Relaxed structures from a DFT study of Co(CO)3(NO) adsorbed on Ir(111), with a quarter layer of O in fcc hollows (2×2)

They can include metastable forms and reference structures, such as a clean host or a free molecule. Learned potentials proposed many of the starting structures, and made any amorphous part.

A slab (C3CoIr64NO8), relaxed in r2SCAN+rVV10 with the first 32 atoms held:
77
Lattice="10.8437 0 0 -5.4218 9.3909 0 0 0 29" pbc="T T F"
Ir 0 1.565 5
Ir 2.711 1.565 5
Ir 5.422 1.565 5
Ir 8.133 1.565 5
Ir -1.355 3.913 5
Ir 1.355 3.913 5
Ir 4.066 3.913 5
Ir 6.777 3.913 5
Ir -2.711 6.261 5
Ir 0 6.261 5
Ir 2.711 6.261 5
Ir 5.422 6.261 5
Ir -4.066 8.608 5
Ir -1.355 8.608 5
Ir 1.355 8.608 5
Ir 4.066 8.608 5
Ir 1.355 0.783 7.213
Ir 4.066 0.783 7.213
Ir 6.777 0.783 7.213
Ir 9.488 0.783 7.213
Ir 0 3.13 7.213
Ir 2.711 3.13 7.213
Ir 5.422 3.13 7.213
Ir 8.133 3.13 7.213
Ir -1.355 5.478 7.213
Ir 1.355 5.478 7.213
Ir 4.066 5.478 7.213
Ir 6.777 5.478 7.213
Ir -2.711 7.826 7.213
Ir 0 7.826 7.213
Ir 2.711 7.826 7.213
Ir 5.422 7.826 7.213
Ir 8.131 0 9.393
Ir 1.358 2.348 9.381
Ir 4.076 2.348 9.38
Ir 6.78 2.339 9.44
Ir 9.486 2.347 9.381
Ir -0.007 4.686 9.379
Ir 2.726 4.688 9.377
Ir 5.431 4.684 9.399
Ir 8.129 4.681 9.398
Ir -1.346 7.036 9.384
Ir 4.064 7.038 9.389
Ir 6.78 7.035 9.37
Ir 1.359 7.065 9.411
Ir -2.706 9.383 9.371
Ir 0.007 9.389 9.386
Ir 5.426 9.381 9.367
Ir -4.065 8.603 11.535
Ir 0.078 1.601 11.608
Ir 2.635 1.601 11.607
Ir 1.356 3.835 11.618
Ir -1.353 3.893 11.566
Ir 4.066 3.895 11.561
Ir -2.646 6.292 11.614
Ir -0.073 6.266 11.624
Ir 2.78 6.261 11.625
Ir 5.354 6.296 11.62
Ir -1.374 8.506 11.612
Ir 4.086 8.511 11.61
Ir 5.467 1.576 11.676
Ir 8.084 1.582 11.68
Ir 1.358 8.56 11.742
Ir 6.777 3.826 11.906
O 3.967 0.729 12.809
O 9.585 0.735 12.807
O 1.351 5.454 12.829
O 6.779 5.647 12.84
N 1.376 8.755 13.638
Co 6.773 1.335 13.838
C 6.709 3.284 13.889
O 1.395 7.963 14.516
O 6.642 3.978 14.83
C 5.408 1.292 14.988
C 8.152 1.373 14.968
O 4.564 1.299 15.748
O 9.007 1.441 15.713

A slab (C3CoIr64NO8), relaxed in r2SCAN+rVV10 with the first 32 atoms held:
77
Lattice="10.8437 0 0 -5.4218 9.3909 0 0 0 29" pbc="T T F"
Ir 0 1.565 5
Ir 2.711 1.565 5
Ir 5.422 1.565 5
Ir 8.133 1.565 5
Ir -1.355 3.913 5
Ir 1.355 3.913 5
Ir 4.066 3.913 5
Ir 6.777 3.913 5
Ir -2.711 6.261 5
Ir 0 6.261 5
Ir 2.711 6.261 5
Ir 5.422 6.261 5
Ir -4.066 8.608 5
Ir -1.355 8.608 5
Ir 1.355 8.608 5
Ir 4.066 8.608 5
Ir 1.355 0.783 7.213
Ir 4.066 0.783 7.213
Ir 6.777 0.783 7.213
Ir 9.488 0.783 7.213
Ir 0 3.13 7.213
Ir 2.711 3.13 7.213
Ir 5.422 3.13 7.213
Ir 8.133 3.13 7.213
Ir -1.355 5.478 7.213
Ir 1.355 5.478 7.213
Ir 4.066 5.478 7.213
Ir 6.777 5.478 7.213
Ir -2.711 7.826 7.213
Ir 0 7.826 7.213
Ir 2.711 7.826 7.213
Ir 5.422 7.826 7.213
Ir 1.358 2.344 9.386
Ir 4.074 2.346 9.373
Ir 6.784 2.341 9.39
Ir -1.353 2.369 9.416
Ir -2.707 4.7 9.386
Ir 0.005 4.696 9.387
Ir 2.719 4.693 9.368
Ir 5.424 4.691 9.372
Ir -4.065 7.046 9.374
Ir -1.349 7.043 9.431
Ir 1.361 7.045 9.383
Ir 4.068 7.044 9.397
Ir -5.415 9.385 9.379
Ir -2.706 9.383 9.385
Ir 0.003 9.383 9.395
Ir 2.692 9.376 9.408
Ir 4.068 3.914 11.54
Ir 0.073 1.584 11.622
Ir 2.653 1.598 11.615
Ir 5.484 1.627 11.616
Ir 8.07 1.603 11.626
Ir 1.378 3.81 11.61
Ir 6.76 3.849 11.626
Ir -1.351 3.874 11.598
Ir 2.799 6.294 11.615
Ir 5.38 6.287 11.619
Ir 4.084 8.543 11.628
Ir -4.058 8.6 11.561
Ir -2.67 6.299 11.713
Ir -0.02 6.299 11.669
Ir -1.37 8.558 11.705
Ir 1.375 8.626 11.751
O 9.503 0.787 12.829
O 4.067 0.881 12.836
O 1.455 5.399 12.812
O 6.704 5.432 12.867
C -1.371 5.805 13.292
O -1.403 4.63 13.695
N 1.025 8.61 13.66
Co -0.506 7.418 13.869
O 1.612 9.191 14.51
C -1.694 8.348 14.799
C 0.279 6.508 15.18
O -2.491 8.896 15.399
O 0.761 5.934 16.032

A slab (C3CoIr64NO8), relaxed in r2SCAN+rVV10 with the first 32 atoms held:
77
Lattice="10.8437 0 0 -5.4218 9.3909 0 0 0 29" pbc="T T F"
Ir 0 1.565 5
Ir 2.711 1.565 5
Ir 5.422 1.565 5
Ir 8.133 1.565 5
Ir -1.355 3.913 5
Ir 1.355 3.913 5
Ir 4.066 3.913 5
Ir 6.777 3.913 5
Ir -2.711 6.261 5
Ir 0 6.261 5
Ir 2.711 6.261 5
Ir 5.422 6.261 5
Ir -4.066 8.608 5
Ir -1.355 8.608 5
Ir 1.355 8.608 5
Ir 4.066 8.608 5
Ir 1.355 0.783 7.213
Ir 4.066 0.783 7.213
Ir 6.777 0.783 7.213
Ir 9.488 0.783 7.213
Ir 0 3.13 7.213
Ir 2.711 3.13 7.213
Ir 5.422 3.13 7.213
Ir 8.133 3.13 7.213
Ir -1.355 5.478 7.213
Ir 1.355 5.478 7.213
Ir 4.066 5.478 7.213
Ir 6.777 5.478 7.213
Ir -2.711 7.826 7.213
Ir 0 7.826 7.213
Ir 2.711 7.826 7.213
Ir 5.422 7.826 7.213
Ir 2.707 0.002 9.397
Ir -1.353 2.345 9.385
Ir 1.357 2.341 9.43
Ir 4.064 2.347 9.385
Ir 6.778 2.351 9.384
Ir -2.686 4.685 9.411
Ir 0.008 4.692 9.389
Ir 2.718 4.689 9.375
Ir 5.422 4.692 9.379
Ir -1.358 7.043 9.392
Ir 1.356 7.044 9.37
Ir 4.075 7.039 9.392
Ir -4.062 7.066 9.409
Ir -5.419 9.386 9.379
Ir 0.002 9.384 9.371
Ir 2.711 9.386 9.373
Ir 1.36 8.607 11.539
Ir 5.482 1.601 11.615
Ir 8.035 1.599 11.61
Ir 6.762 3.836 11.624
Ir -1.387 3.932 11.594
Ir 4.064 3.909 11.561
Ir -2.649 6.297 11.627
Ir -0.048 6.31 11.627
Ir 2.758 6.282 11.619
Ir 5.355 6.283 11.626
Ir -1.333 8.531 11.614
Ir 4.053 8.51 11.616
Ir 0.05 1.569 11.67
Ir 2.677 1.599 11.703
Ir 1.374 3.862 11.711
Ir -4.059 8.584 11.75
O 4.155 0.739 12.838
O 9.375 0.733 12.807
O 6.769 5.462 12.824
O 1.356 5.566 12.865
C 0.283 2.984 13.285
O -0.716 3.599 13.695
N -3.909 8.905 13.662
Co 1.262 1.44 13.87
O -3.726 8.101 14.514
C 2.669 2.028 14.77
C 0.107 1.232 15.204
O 3.548 2.463 15.348
O -0.613 1.117 16.075

A slab (C3CoIr64NO8), relaxed in r2SCAN+rVV10 with the first 32 atoms held:
77
Lattice="10.8437 0 0 -5.4218 9.3909 0 0 0 29" pbc="T T F"
Ir 0 1.565 5
Ir 2.711 1.565 5
Ir 5.422 1.565 5
Ir 8.133 1.565 5
Ir -1.355 3.913 5
Ir 1.355 3.913 5
Ir 4.066 3.913 5
Ir 6.777 3.913 5
Ir -2.711 6.261 5
Ir 0 6.261 5
Ir 2.711 6.261 5
Ir 5.422 6.261 5
Ir -4.066 8.608 5
Ir -1.355 8.608 5
Ir 1.355 8.608 5
Ir 4.066 8.608 5
Ir 1.355 0.783 7.213
Ir 4.066 0.783 7.213
Ir 6.777 0.783 7.213
Ir 9.488 0.783 7.213
Ir 0 3.13 7.213
Ir 2.711 3.13 7.213
Ir 5.422 3.13 7.213
Ir 8.133 3.13 7.213
Ir -1.355 5.478 7.213
Ir 1.355 5.478 7.213
Ir 4.066 5.478 7.213
Ir 6.777 5.478 7.213
Ir -2.711 7.826 7.213
Ir 0 7.826 7.213
Ir 2.711 7.826 7.213
Ir 5.422 7.826 7.213
Ir 0.006 0 9.368
Ir 2.715 0.008 9.379
Ir 6.777 2.346 9.391
Ir -1.346 2.354 9.388
Ir 1.365 2.352 9.419
Ir 4.064 2.366 9.401
Ir -2.699 4.687 9.391
Ir 0.02 4.691 9.403
Ir 2.713 4.689 9.436
Ir 5.406 4.688 9.395
Ir -1.351 7.043 9.402
Ir 1.381 7.03 9.399
Ir 4.073 7.032 9.417
Ir 6.776 7.043 9.369
Ir 0.012 9.386 9.373
Ir 2.715 9.381 9.374
Ir -0.024 6.314 11.544
Ir 0.048 1.532 11.602
Ir 2.659 1.563 11.634
Ir 5.485 1.566 11.612
Ir 8.078 1.576 11.624
Ir 6.795 3.846 11.604
Ir -1.355 3.906 11.552
Ir -2.668 6.31 11.609
Ir 5.431 6.317 11.603
Ir -4.054 8.607 11.559
Ir -1.356 8.569 11.621
Ir 1.365 8.584 11.552
Ir 4.088 8.595 11.598
Ir 1.287 3.911 11.745
Ir 4.085 3.892 11.701
Ir 2.717 6.296 11.769
O 6.809 5.464 12.841
O 4.091 0.785 12.864
O 9.472 0.802 12.869
C 0.317 4.154 13.534
O -0.943 3.938 13.567
N 4.37 3.981 13.623
C 2.87 6.515 13.712
Co 2.773 4.568 14.071
O 5.294 3.59 14.267
O 0.926 4.545 14.556
O 2.939 7.32 14.557
C 3.181 4.666 15.785
O 3.463 4.745 16.881

A slab (C3CoIr64NO8), relaxed in rev-vdW-DF2 with the first 32 atoms held:
77
Lattice="10.9141 0 0 -5.4571 9.4519 0 0 0 29.1885" pbc="T T F"
Ir 0 1.575 5.033
Ir 2.729 1.575 5.033
Ir 5.457 1.575 5.033
Ir 8.186 1.575 5.033
Ir -1.364 3.938 5.033
Ir 1.364 3.938 5.033
Ir 4.092 3.938 5.033
Ir 6.821 3.938 5.033
Ir -2.729 6.302 5.033
Ir 0 6.302 5.033
Ir 2.729 6.302 5.033
Ir 5.457 6.302 5.033
Ir -4.092 8.664 5.033
Ir -1.364 8.664 5.033
Ir 1.364 8.664 5.033
Ir 4.092 8.664 5.033
Ir 1.364 0.788 7.26
Ir 4.092 0.788 7.26
Ir 6.821 0.788 7.26
Ir 9.55 0.788 7.26
Ir 0 3.15 7.26
Ir 2.729 3.15 7.26
Ir 5.457 3.15 7.26
Ir 8.186 3.15 7.26
Ir -1.364 5.514 7.26
Ir 1.364 5.514 7.26
Ir 4.092 5.514 7.26
Ir 6.821 5.514 7.26
Ir -2.729 7.877 7.26
Ir 0 7.877 7.26
Ir 2.729 7.877 7.26
Ir 5.457 7.877 7.26
Ir -1.362 2.36 9.447
Ir 4.09 2.362 9.447
Ir 6.822 2.366 9.449
Ir 2.734 4.721 9.437
Ir 5.457 4.724 9.44
Ir 1.364 7.089 9.433
Ir 0.001 9.446 9.432
Ir 2.728 9.447 9.434
Ir 5.458 9.447 9.441
Ir 2.724 0.003 9.46
Ir 1.366 2.357 9.494
Ir -2.704 4.716 9.47
Ir 0.007 4.723 9.452
Ir -4.089 7.114 9.47
Ir -1.367 7.089 9.458
Ir 4.101 7.085 9.458
Ir 4.09 3.935 11.634
Ir 1.369 8.663 11.612
Ir 0.044 1.577 11.746
Ir 5.513 1.61 11.687
Ir 8.091 1.607 11.683
Ir 6.805 3.866 11.697
Ir -1.4 3.96 11.664
Ir -2.672 6.336 11.698
Ir -0.046 6.348 11.7
Ir 2.773 6.321 11.692
Ir 5.394 6.321 11.698
Ir -1.341 8.591 11.687
Ir 4.078 8.571 11.688
Ir 2.698 1.606 11.774
Ir 1.384 3.888 11.786
Ir -4.086 8.639 11.826
O 4.183 0.743 12.927
O 9.432 0.734 12.9
O 6.813 5.497 12.917
O 1.366 5.602 12.954
C 0.287 2.993 13.367
O -0.708 3.615 13.79
N -3.938 8.954 13.753
Co 1.272 1.439 13.962
O -3.756 8.145 14.612
C 2.674 2.024 14.893
C 0.107 1.228 15.299
O 3.543 2.452 15.507
O -0.615 1.105 16.179

A slab (C3CoIr64NO8), relaxed in vdW-DF2 with the first 32 atoms held:
77
Lattice="11.2731 0 0 -5.6365 9.7628 0 0 0 30.1484" pbc="T T F"
Ir 0 1.627 5.198
Ir 2.818 1.627 5.198
Ir 5.637 1.627 5.198
Ir 8.455 1.627 5.198
Ir -1.409 4.068 5.198
Ir 1.409 4.068 5.198
Ir 4.227 4.068 5.198
Ir 7.045 4.068 5.198
Ir -2.818 6.509 5.198
Ir 0 6.509 5.198
Ir 2.818 6.509 5.198
Ir 5.637 6.509 5.198
Ir -4.227 8.949 5.198
Ir -1.409 8.949 5.198
Ir 1.409 8.949 5.198
Ir 4.227 8.949 5.198
Ir 1.409 0.814 7.499
Ir 4.227 0.814 7.499
Ir 7.045 0.814 7.499
Ir 9.864 0.814 7.499
Ir 0 3.254 7.499
Ir 2.818 3.254 7.499
Ir 5.637 3.254 7.499
Ir 8.455 3.254 7.499
Ir -1.409 5.695 7.499
Ir 1.409 5.695 7.499
Ir 4.227 5.695 7.499
Ir 7.045 5.695 7.499
Ir -2.818 8.136 7.499
Ir 0 8.136 7.499
Ir 2.818 8.136 7.499
Ir 5.637 8.136 7.499
Ir -1.395 2.441 9.745
Ir 4.218 2.441 9.745
Ir -2.801 4.875 9.739
Ir 5.628 4.878 9.742
Ir 1.41 7.311 9.73
Ir 0.002 9.755 9.728
Ir 2.822 9.758 9.735
Ir 0.006 0 9.752
Ir 2.816 0.003 9.758
Ir 1.41 2.421 9.808
Ir 7.045 2.447 9.753
Ir 0.016 4.864 9.768
Ir 2.809 4.862 9.764
Ir -4.225 7.35 9.783
Ir -1.414 7.318 9.759
Ir 4.233 7.316 9.756
Ir -1.404 4.047 12.011
Ir 4.226 4.048 12.016
Ir 1.41 8.953 11.976
Ir 0.088 1.671 12.148
Ir 2.721 1.681 12.147
Ir 5.746 1.691 12.08
Ir 8.343 1.692 12.082
Ir 7.046 3.959 12.096
Ir -2.712 6.526 12.099
Ir 2.897 6.55 12.088
Ir 5.522 6.532 12.098
Ir -0.087 6.553 12.094
Ir -1.387 8.808 12.082
Ir 4.203 8.808 12.084
Ir -4.225 8.898 12.22
Ir 1.407 3.955 12.517
O 4.312 0.771 13.203
O 9.773 0.766 13.212
O 7.041 5.675 13.247
O 1.407 5.901 13.317
N -4.213 9.153 14.165
Co 1.406 1.482 14.44
C 1.373 3.51 14.544
O -4.188 8.352 15.06
O 1.34 4.201 15.496
C -0.033 1.378 15.592
C 2.856 1.428 15.581
O 10.359 1.322 16.321
O 3.745 1.411 16.302

A slab (C3CoIr64NO8), relaxed in rev-vdW-DF2 with the first 32 atoms held:
77
Lattice="10.9141 0 0 -5.4571 9.4519 0 0 0 29.1885" pbc="T T F"
Ir 0 1.575 5.033
Ir 2.729 1.575 5.033
Ir 5.457 1.575 5.033
Ir 8.186 1.575 5.033
Ir -1.364 3.938 5.033
Ir 1.364 3.938 5.033
Ir 4.092 3.938 5.033
Ir 6.821 3.938 5.033
Ir -2.729 6.302 5.033
Ir 0 6.302 5.033
Ir 2.729 6.302 5.033
Ir 5.457 6.302 5.033
Ir -4.092 8.664 5.033
Ir -1.364 8.664 5.033
Ir 1.364 8.664 5.033
Ir 4.092 8.664 5.033
Ir 1.364 0.788 7.26
Ir 4.092 0.788 7.26
Ir 6.821 0.788 7.26
Ir 9.55 0.788 7.26
Ir 0 3.15 7.26
Ir 2.729 3.15 7.26
Ir 5.457 3.15 7.26
Ir 8.186 3.15 7.26
Ir -1.364 5.514 7.26
Ir 1.364 5.514 7.26
Ir 4.092 5.514 7.26
Ir 6.821 5.514 7.26
Ir -2.729 7.877 7.26
Ir 0 7.877 7.26
Ir 2.729 7.877 7.26
Ir 5.457 7.877 7.26
Ir 0.004 0.001 9.43
Ir 2.732 0.008 9.44
Ir -1.356 2.37 9.449
Ir 6.819 7.088 9.43
Ir 0.01 9.447 9.434
Ir 2.732 9.443 9.435
Ir 1.374 2.369 9.486
Ir 4.09 2.383 9.463
Ir 6.821 2.361 9.456
Ir -2.716 4.718 9.451
Ir 0.02 4.721 9.466
Ir 2.729 4.721 9.5
Ir 5.44 4.718 9.457
Ir -1.361 7.09 9.464
Ir 1.39 7.074 9.46
Ir 4.098 7.077 9.485
Ir -1.367 3.932 11.623
Ir -0.023 6.354 11.62
Ir 1.371 8.64 11.625
Ir -4.082 8.662 11.632
Ir 0.046 1.539 11.674
Ir 2.68 1.568 11.704
Ir 5.518 1.572 11.682
Ir 8.134 1.583 11.697
Ir 6.84 3.877 11.672
Ir -2.69 6.349 11.681
Ir 5.472 6.352 11.675
Ir -1.366 8.627 11.694
Ir 4.113 8.653 11.67
Ir 1.295 3.935 11.82
Ir 4.111 3.914 11.78
Ir 2.732 6.337 11.844
O 6.857 5.499 12.934
O 4.119 0.789 12.954
O 9.533 0.807 12.959
C 0.317 4.163 13.617
O -0.954 3.966 13.651
N 4.411 3.985 13.716
C 2.867 6.554 13.792
Co 2.804 4.571 14.153
O 5.343 3.591 14.362
O 0.941 4.516 14.652
O 2.915 7.347 14.66
C 3.202 4.675 15.878
O 3.471 4.752 16.987

A slab (C3CoIr64NO8), relaxed in vdW-DF2 with the first 32 atoms held:
77
Lattice="11.2731 0 0 -5.6365 9.7628 0 0 0 30.1484" pbc="T T F"
Ir 0 1.627 5.198
Ir 2.818 1.627 5.198
Ir 5.637 1.627 5.198
Ir 8.455 1.627 5.198
Ir -1.409 4.068 5.198
Ir 1.409 4.068 5.198
Ir 4.227 4.068 5.198
Ir 7.045 4.068 5.198
Ir -2.818 6.509 5.198
Ir 0 6.509 5.198
Ir 2.818 6.509 5.198
Ir 5.637 6.509 5.198
Ir -4.227 8.949 5.198
Ir -1.409 8.949 5.198
Ir 1.409 8.949 5.198
Ir 4.227 8.949 5.198
Ir 1.409 0.814 7.499
Ir 4.227 0.814 7.499
Ir 7.045 0.814 7.499
Ir 9.864 0.814 7.499
Ir 0 3.254 7.499
Ir 2.818 3.254 7.499
Ir 5.637 3.254 7.499
Ir 8.455 3.254 7.499
Ir -1.409 5.695 7.499
Ir 1.409 5.695 7.499
Ir 4.227 5.695 7.499
Ir 7.045 5.695 7.499
Ir -2.818 8.136 7.499
Ir 0 8.136 7.499
Ir 2.818 8.136 7.499
Ir 5.637 8.136 7.499
Ir 0.005 0.001 9.727
Ir 2.823 0.01 9.745
Ir 7.036 7.319 9.735
Ir 0.012 9.761 9.731
Ir 2.822 9.759 9.732
Ir 1.42 2.439 9.799
Ir 7.043 2.446 9.764
Ir -1.401 2.458 9.756
Ir 4.215 2.454 9.775
Ir -2.808 4.873 9.759
Ir 0.024 4.876 9.757
Ir 2.814 4.879 9.809
Ir 5.599 4.873 9.795
Ir -1.414 7.322 9.757
Ir 1.437 7.312 9.751
Ir 4.227 7.313 9.789
Ir -1.407 4.1 12.021
Ir -0.025 6.561 11.977
Ir 1.408 8.939 11.984
Ir -4.2 8.962 12.006
Ir 0.032 1.592 12.068
Ir 5.766 1.654 12.084
Ir 8.389 1.661 12.109
Ir 7.061 3.946 12.094
Ir -2.736 6.584 12.079
Ir 5.581 6.62 12.088
Ir -1.405 8.84 12.071
Ir 4.264 8.919 12.067
Ir 2.7 1.653 12.158
Ir 1.308 4.052 12.241
Ir 4.247 4.095 12.181
Ir 2.801 6.574 12.288
O 4.305 0.773 13.234
O 7.065 5.675 13.227
O 9.828 0.83 13.342
O -0.919 4.205 14.139
C 0.363 4.153 14.138
N 4.237 3.898 14.199
C 2.756 6.736 14.157
Co 2.617 3.105 14.317
O 5.021 4.171 15.067
O 1.074 4.077 15.184
O 2.752 6.854 15.307
C 2.967 1.9 15.655
O 3.152 1.093 16.446

A slab (Ir64O4), relaxed in r2SCAN+rVV10 with the first 32 atoms held:
68
Lattice="10.8437 0 0 -5.4218 9.3909 0 0 0 25" pbc="T T F"
Ir 0 1.565 5
Ir 2.711 1.565 5
Ir 5.422 1.565 5
Ir 8.133 1.565 5
Ir -1.355 3.913 5
Ir 1.355 3.913 5
Ir 4.066 3.913 5
Ir 6.777 3.913 5
Ir -2.711 6.261 5
Ir 0 6.261 5
Ir 2.711 6.261 5
Ir 5.422 6.261 5
Ir -4.066 8.608 5
Ir -1.355 8.608 5
Ir 1.355 8.608 5
Ir 4.066 8.608 5
Ir 1.355 0.783 7.213
Ir 4.066 0.783 7.213
Ir 6.777 0.783 7.213
Ir 9.488 0.783 7.213
Ir 0 3.13 7.213
Ir 2.711 3.13 7.213
Ir 5.422 3.13 7.213
Ir 8.133 3.13 7.213
Ir -1.355 5.478 7.213
Ir 1.355 5.478 7.213
Ir 4.066 5.478 7.213
Ir 6.777 5.478 7.213
Ir -2.711 7.826 7.213
Ir 0 7.826 7.213
Ir 2.711 7.826 7.213
Ir 5.422 7.826 7.213
Ir 8.14 0.003 9.375
Ir 1.356 2.333 9.405
Ir 4.072 2.347 9.38
Ir 6.782 2.346 9.399
Ir -1.352 2.376 9.427
Ir -2.681 4.678 9.425
Ir -0.028 4.675 9.421
Ir 2.714 4.693 9.373
Ir 5.432 4.691 9.378
Ir -4.06 7.038 9.378
Ir -1.362 7.046 9.401
Ir 1.36 7.041 9.376
Ir 4.086 7.052 9.395
Ir -5.416 9.39 9.374
Ir -2.706 9.389 9.38
Ir 0.006 9.389 9.377
Ir 1.402 3.902 11.548
Ir 0.017 6.297 11.543
Ir 2.718 6.264 11.547
Ir 0.071 1.547 11.622
Ir 2.676 1.585 11.639
Ir 5.46 1.582 11.633
Ir 8.054 1.563 11.627
Ir 6.729 3.837 11.631
Ir 4.027 3.938 11.557
Ir -2.669 6.33 11.626
Ir 5.37 6.294 11.63
Ir -4.059 8.606 11.565
Ir -1.348 8.563 11.632
Ir 1.367 8.559 11.561
Ir 4.08 8.557 11.625
Ir -1.322 3.925 11.714
O 9.472 0.781 12.846
O 6.774 5.466 12.828
O 4.083 0.784 12.87
O -1.375 3.912 13.461
